Relaxed surfaces of Te9Ir3Ag2 (Cmcm)

Miller indices refer to the conventional cell with roughly a = 12.4 Å, b = 7.2 Å, c = 16.6 Å. A slab's termination, or an adsorbate's site, needn't be the most stable one. Unless it was free, the lattice is the bulk crystal's, which may come from another functional.

A (001) slab with CO added as an adsorbate (4 Ag, 1 C, 6 Ir, 1 O and 18 Te atoms), relaxed in RPBE with the first 20 atoms held:
30
Lattice="7.2197 0 0 -3.5995 6.2585 0 0 0 28.419" pbc="T T F"
Te 4.842 0.014 5.98
Te 1.238 2.123 5.982
Te -2.387 4.196 5.98
Ir 0.023 0.021 7.281
Ir 3.639 2.118 7.284
Ir 0.035 4.201 7.284
Te 2.431 0.029 8.492
Te -1.173 2.113 8.492
Te 2.442 4.205 8.49
Ag 2.391 0.001 11.462
Ag -1.191 2.073 11.462
Te 1.506 2.604 11.462
Te 4.229 4.162 11.462
Te 1.499 5.741 11.462
Te 2.403 0.011 14.457
Te -1.189 2.088 14.457
Te 2.409 4.164 14.46
Ir 0 0 15.716
Ir 3.607 2.09 15.716
Ir 0.013 4.169 15.716
Te 1.212 2.092 16.926
Te 4.8 4.175 17.002
Te 1.228 6.241 16.991
Ag 5.237 0.214 19.713
Ag 4.34 4.251 19.749
Te 1.191 2.374 20.435
Te 3.774 1.991 21.321
Te 0.142 0.049 21.521
C -2.654 5.01 25.778
O -2.135 5.802 26.414

A (001) slab with CO added as an adsorbate (4 Ag, 1 C, 6 Ir, 1 O and 18 Te atoms), relaxed in RPBE with the first 19 atoms held:
30
Lattice="7.2197 0 0 -3.5995 6.2585 0 0 0 28.419" pbc="T T F"
Te 0.305 0.689 4.535
Te 4.885 1.675 4.867
Te 1.77 2.766 6.024
Ag 4.263 4.493 6.061
Ag 1.251 5.5 6.171
Te 4.792 4.183 8.901
Te 1.227 6.221 8.942
Te 1.228 2.122 9.015
Ir 0 0 10.203
Ir 3.607 2.09 10.203
Ir 0.013 4.169 10.203
Te 2.403 0.011 11.462
Te -1.189 2.088 11.462
Te 2.409 4.164 11.458
Ag 2.391 0.001 14.457
Ag -1.191 2.073 14.457
Te 1.506 2.604 14.457
Te 4.229 4.162 14.457
Te 1.499 5.741 14.457
Te -0.908 2.237 17.478
Te 2.559 4.228 17.464
Te -0.903 6.209 17.479
Ir 0.233 0.047 18.618
Ir 3.847 2.142 18.615
Ir 0.236 4.225 19.186
Te 5.186 0.279 20
Te 1.579 1.911 19.998
Te 4.769 4.22 20.01
C 0.234 4.226 21.052
O 0.236 4.226 22.221

A (001) slab (4 Ag, 6 Ir and 18 Te atoms), relaxed in RPBE with the first 20 atoms held:
28
Lattice="7.2197 0 0 -3.5995 6.2585 0 0 0 28.419" pbc="T T F"
Te 4.842 0.014 5.98
Te 1.238 2.123 5.982
Te -2.387 4.196 5.98
Ir 0.023 0.021 7.281
Ir 3.639 2.118 7.284
Ir 0.035 4.201 7.284
Te 2.431 0.029 8.492
Te -1.173 2.113 8.492
Te 2.442 4.205 8.49
Ag 2.391 0.001 11.462
Ag -1.191 2.073 11.462
Te 1.506 2.604 11.462
Te 4.229 4.162 11.462
Te 1.499 5.741 11.462
Te 2.403 0.011 14.457
Te -1.189 2.088 14.457
Te 2.409 4.164 14.46
Ir 0 0 15.716
Ir 3.607 2.09 15.716
Ir 0.013 4.169 15.716
Te 1.212 2.092 16.926
Te 4.8 4.175 17.002
Te 1.228 6.241 16.991
Ag 5.237 0.214 19.713
Ag 4.34 4.251 19.749
Te 1.191 2.374 20.435
Te 3.774 1.991 21.321
Te 0.142 0.049 21.521

A (001) slab (4 Ag, 6 Ir and 18 Te atoms), relaxed in RPBE with the first 19 atoms held:
28
Lattice="7.2197 0 0 -3.5995 6.2585 0 0 0 28.419" pbc="T T F"
Te 0.305 0.689 4.535
Te 4.885 1.675 4.867
Te 1.77 2.766 6.024
Ag 4.263 4.493 6.061
Ag 1.251 5.5 6.171
Te 4.792 4.183 8.901
Te 1.227 6.221 8.942
Te 1.228 2.122 9.015
Ir 0 0 10.203
Ir 3.607 2.09 10.203
Ir 0.013 4.169 10.203
Te 2.403 0.011 11.462
Te -1.189 2.088 11.462
Te 2.409 4.164 11.458
Ag 2.391 0.001 14.457
Ag -1.191 2.073 14.457
Te 1.506 2.604 14.457
Te 4.229 4.162 14.457
Te 1.499 5.741 14.457
Te 2.452 0.013 17.409
Te -1.153 2.092 17.41
Te 2.468 4.187 17.408
Ir 0.042 0.001 18.627
Ir 3.659 2.102 18.625
Ir 0.051 4.183 18.62
Te 1.256 2.106 19.92
Te -2.368 4.179 19.922
Te 1.26 6.253 19.921

A (001) slab with CO2H added as an adsorbate (4 Ag, 1 C, 1 H, 6 Ir, 2 O and 18 Te atoms), relaxed in RPBE with the first 20 atoms held:
32
Lattice="7.2197 0 0 -3.5995 6.2585 0 0 0 28.419" pbc="T T F"
Te 4.842 0.014 5.98
Te 1.238 2.123 5.982
Te -2.387 4.196 5.98
Ir 0.023 0.021 7.281
Ir 3.639 2.118 7.284
Ir 0.035 4.201 7.284
Te 2.431 0.029 8.492
Te -1.173 2.113 8.492
Te 2.442 4.205 8.49
Ag 2.391 0.001 11.462
Ag -1.191 2.073 11.462
Te 1.506 2.604 11.462
Te 4.229 4.162 11.462
Te 1.499 5.741 11.462
Te 2.403 0.011 14.457
Te -1.189 2.088 14.457
Te 2.409 4.164 14.46
Ir 0 0 15.716
Ir 3.607 2.09 15.716
Ir 0.013 4.169 15.716
Te 1.232 2.123 16.911
Te 4.79 4.169 17.043
Te 1.213 6.234 16.962
Te 1.493 2.518 19.746
Ag 1.057 5.211 19.679
Ag 3.938 3.945 19.912
Te 4.86 1.19 21.201
Te 3.666 6.114 21.913
H 1.164 5.786 23.316
C 2.782 4.793 23.536
O 1.514 5.05 23.879
O 3.474 3.947 24.036

A (001) slab with CO2H added as an adsorbate (4 Ag, 1 C, 1 H, 6 Ir, 2 O and 18 Te atoms), relaxed in RPBE with the first 19 atoms held:
32
Lattice="7.2197 0 0 -3.5995 6.2585 0 0 0 28.419" pbc="T T F"
Te 0.305 0.689 4.535
Te 4.885 1.675 4.867
Te 1.77 2.766 6.024
Ag 4.263 4.493 6.061
Ag 1.251 5.5 6.171
Te 4.792 4.183 8.901
Te 1.227 6.221 8.942
Te 1.228 2.122 9.015
Ir 0 0 10.203
Ir 3.607 2.09 10.203
Ir 0.013 4.169 10.203
Te 2.403 0.011 11.462
Te -1.189 2.088 11.462
Te 2.409 4.164 11.458
Ag 2.391 0.001 14.457
Ag -1.191 2.073 14.457
Te 1.506 2.604 14.457
Te 4.229 4.162 14.457
Te 1.499 5.741 14.457
Te -1.048 1.985 17.41
Te 2.586 4.034 17.415
Te -1.075 6.147 17.407
Ir 3.737 2.008 18.665
Ir 0.132 4.029 18.653
Ir -3.429 6.138 18.673
Te 1.36 6.128 19.83
Te 1.352 1.994 19.971
Te -2.263 4.05 19.971
C 1.324 6.088 22.147
H 3.235 6.206 22.056
O 0.282 6.016 22.735
O 2.534 6.161 22.738
